Relaxed crystal structures

FeCoAu2 (P4/nmm), relaxed in r2SCAN:
{"group": "P4/nmm", "origin": 2, "cell": {"a": 3.007, "c": 13.008}, "sites": [["Fe", "2c", 0.25, 0.25, 0.2047], ["Co", "2c", 0.25, 0.25, 0.7047], ["Au", "2c", 0.25, 0.25, 0.424], ["Au", "2c", 0.25, 0.25, 0.9226]]}

FeCoAu2 (P4/mmm), relaxed in r2SCAN:
{"group": "P4/mmm", "cell": {"a": 3.916, "c": 3.858}, "sites": [["Fe", "1a", 0, 0, 0], ["Co", "1c", 0.5, 0.5, 0], ["Au", "2e", 0, 0.5, 0.5]]}

FeCoAu2 (P4mm), relaxed in r2SCAN:
{"group": "P4mm", "cell": {"a": 2.862, "c": 70.766}, "sites": [["Fe", "1a", 0, 0, 0], ["Co", "1b", 0.5, 0.5, 0.0199], ["Fe", "1a", 0, 0, 0.0398], ["Co", "1b", 0.5, 0.5, 0.0597], ["Fe", "1a", 0, 0, 0.0796], ["Co", "1b", 0.5, 0.5, 0.0995], ["Fe", "1a", 0, 0, 0.1194], ["Co", "1b", 0.5, 0.5, 0.1393], ["Fe", "1a", 0, 0, 0.1592], ["Co", "1b", 0.5, 0.5, 0.1791], ["Fe", "1a", 0, 0, 0.199], ["Co", "1b", 0.5, 0.5, 0.2188], ["Fe", "1a", 0, 0, 0.2387], ["Co", "1b", 0.5, 0.5, 0.2586], ["Fe", "1a", 0, 0, 0.2785], ["Co", "1b", 0.5, 0.5, 0.2983], ["Fe", "1a", 0, 0, 0.3184], ["Co", "1b", 0.5, 0.5, 0.3378], ["Fe", "1a", 0, 0, 0.3584], ["Co", "1b", 0.5, 0.5, 0.3768], ["Au", "1a", 0, 0, 0.4021], ["Au", "1b", 0.5, 0.5, 0.4324], ["Au", "1a", 0, 0, 0.4625], ["Au", "1b", 0.5, 0.5, 0.4925], ["Au", "1a", 0, 0, 0.5226], ["Au", "1b", 0.5, 0.5, 0.5527], ["Au", "1a", 0, 0, 0.5827], ["Au", "1b", 0.5, 0.5, 0.6128], ["Au", "1a", 0, 0, 0.6429], ["Au", "1b", 0.5, 0.5, 0.6729], ["Au", "1a", 0, 0, 0.703], ["Au", "1b", 0.5, 0.5, 0.7331], ["Au", "1a", 0, 0, 0.7631], ["Au", "1b", 0.5, 0.5, 0.7932], ["Au", "1a", 0, 0, 0.8233], ["Au", "1b", 0.5, 0.5, 0.8533], ["Au", "1a", 0, 0, 0.8834], ["Au", "1b", 0.5, 0.5, 0.9134], ["Au", "1a", 0, 0, 0.9436], ["Au", "1b", 0.5, 0.5, 0.9741]]}

FeCoAu2 (P4mm), relaxed in r2SCAN:
{"group": "P4mm", "cell": {"a": 2.862, "c": 99.077}, "sites": [["Fe", "1a", 0, 0, 0], ["Co", "1b", 0.5, 0.5, 0.0142], ["Fe", "1a", 0, 0, 0.0285], ["Co", "1b", 0.5, 0.5, 0.0427], ["Fe", "1a", 0, 0, 0.0569], ["Co", "1b", 0.5, 0.5, 0.0711], ["Fe", "1a", 0, 0, 0.0853], ["Co", "1b", 0.5, 0.5, 0.0995], ["Fe", "1a", 0, 0, 0.1137], ["Co", "1b", 0.5, 0.5, 0.1279], ["Fe", "1a", 0, 0, 0.1421], ["Co", "1b", 0.5, 0.5, 0.1563], ["Fe", "1a", 0, 0, 0.1705], ["Co", "1b", 0.5, 0.5, 0.1847], ["Fe", "1a", 0, 0, 0.1989], ["Co", "1b", 0.5, 0.5, 0.2132], ["Fe", "1a", 0, 0, 0.2274], ["Co", "1b", 0.5, 0.5, 0.2416], ["Fe", "1a", 0, 0, 0.2558], ["Co", "1b", 0.5, 0.5, 0.27], ["Fe", "1a", 0, 0, 0.2842], ["Co", "1b", 0.5, 0.5, 0.2984], ["Fe", "1a", 0, 0, 0.3126], ["Co", "1b", 0.5, 0.5, 0.3268], ["Fe", "1a", 0, 0, 0.3411], ["Co", "1b", 0.5, 0.5, 0.355], ["Fe", "1a", 0, 0, 0.3697], ["Co", "1b", 0.5, 0.5, 0.3828], ["Au", "1a", 0, 0, 0.401], ["Au", "1b", 0.5, 0.5, 0.4226], ["Au", "1a", 0, 0, 0.4441], ["Au", "1b", 0.5, 0.5, 0.4655], ["Au", "1a", 0, 0, 0.487], ["Au", "1b", 0.5, 0.5, 0.5085], ["Au", "1a", 0, 0, 0.53], ["Au", "1b", 0.5, 0.5, 0.5515], ["Au", "1a", 0, 0, 0.573], ["Au", "1b", 0.5, 0.5, 0.5944], ["Au", "1a", 0, 0, 0.6159], ["Au", "1b", 0.5, 0.5, 0.6374], ["Au", "1a", 0, 0, 0.6589], ["Au", "1b", 0.5, 0.5, 0.6804], ["Au", "1a", 0, 0, 0.7019], ["Au", "1b", 0.5, 0.5, 0.7234], ["Au", "1a", 0, 0, 0.7448], ["Au", "1b", 0.5, 0.5, 0.7663], ["Au", "1a", 0, 0, 0.7878], ["Au", "1b", 0.5, 0.5, 0.8093], ["Au", "1a", 0, 0, 0.8308], ["Au", "1b", 0.5, 0.5, 0.8523], ["Au", "1a", 0, 0, 0.8737], ["Au", "1b", 0.5, 0.5, 0.8952], ["Au", "1a", 0, 0, 0.9167], ["Au", "1b", 0.5, 0.5, 0.9382], ["Au", "1a", 0, 0, 0.9597], ["Au", "1b", 0.5, 0.5, 0.9815]]}

FeCoAu2 (I4/mmm), relaxed in r2SCAN:
{"group": "I4/mmm", "cell": {"a": 3.925, "c": 7.693}, "sites": [["Fe", "2a", 0, 0, 0], ["Co", "2b", 0, 0, 0.5], ["Au", "4d", 0, 0.5, 0.25]]}

FeCoAu2 (P4/nmm), relaxed in r2SCAN:
{"group": "P4/nmm", "origin": 2, "cell": {"a": 2.859, "c": 99.29}, "sites": [["Co", "2c", 0.25, 0.25, 0.0072], ["Fe", "2c", 0.75, 0.75, 0.0209], ["Co", "2c", 0.25, 0.25, 0.0354], ["Fe", "2c", 0.75, 0.75, 0.0494], ["Co", "2c", 0.25, 0.25, 0.0637], ["Fe", "2c", 0.75, 0.75, 0.0778], ["Co", "2c", 0.25, 0.25, 0.092], ["Fe", "2c", 0.75, 0.75, 0.1062], ["Co", "2c", 0.25, 0.25, 0.1204], ["Fe", "2c", 0.75, 0.75, 0.1346], ["Co", "2c", 0.25, 0.25, 0.1488], ["Fe", "2c", 0.75, 0.75, 0.163], ["Co", "2c", 0.25, 0.25, 0.1772], ["Fe", "2c", 0.75, 0.75, 0.1914], ["Au", "2c", 0.25, 0.25, 0.2099], ["Au", "2c", 0.75, 0.75, 0.2317], ["Au", "2c", 0.25, 0.25, 0.2532], ["Au", "2c", 0.75, 0.75, 0.2747], ["Au", "2c", 0.25, 0.25, 0.2961], ["Au", "2c", 0.75, 0.75, 0.3176], ["Au", "2c", 0.25, 0.25, 0.339], ["Au", "2c", 0.75, 0.75, 0.3605], ["Au", "2c", 0.25, 0.25, 0.382], ["Au", "2c", 0.75, 0.75, 0.4034], ["Au", "2c", 0.25, 0.25, 0.4249], ["Au", "2c", 0.75, 0.75, 0.4463], ["Au", "2c", 0.25, 0.25, 0.4678], ["Au", "2c", 0.75, 0.75, 0.4893]]}

FeCoAu2 (P4/nmm), relaxed in r2SCAN:
{"group": "P4/nmm", "origin": 2, "cell": {"a": 2.858, "c": 85.227}, "sites": [["Fe", "2c", 0.25, 0.25, 0.0244], ["Fe", "2c", 0.25, 0.25, 0.0575], ["Fe", "2c", 0.25, 0.25, 0.0907], ["Fe", "2c", 0.25, 0.25, 0.1238], ["Fe", "2c", 0.25, 0.25, 0.1569], ["Fe", "2c", 0.25, 0.25, 0.1901], ["Co", "2c", 0.25, 0.25, 0.8265], ["Co", "2c", 0.25, 0.25, 0.8597], ["Co", "2c", 0.25, 0.25, 0.8928], ["Co", "2c", 0.25, 0.25, 0.9258], ["Co", "2c", 0.25, 0.25, 0.9588], ["Co", "2c", 0.25, 0.25, 0.9916], ["Au", "2c", 0.25, 0.25, 0.2371], ["Au", "2c", 0.25, 0.25, 0.2872], ["Au", "2c", 0.25, 0.25, 0.3373], ["Au", "2c", 0.25, 0.25, 0.3873], ["Au", "2c", 0.25, 0.25, 0.4374], ["Au", "2c", 0.25, 0.25, 0.4875], ["Au", "2c", 0.25, 0.25, 0.5376], ["Au", "2c", 0.25, 0.25, 0.5876], ["Au", "2c", 0.25, 0.25, 0.6377], ["Au", "2c", 0.25, 0.25, 0.6878], ["Au", "2c", 0.25, 0.25, 0.7378], ["Au", "2c", 0.25, 0.25, 0.7884]]}
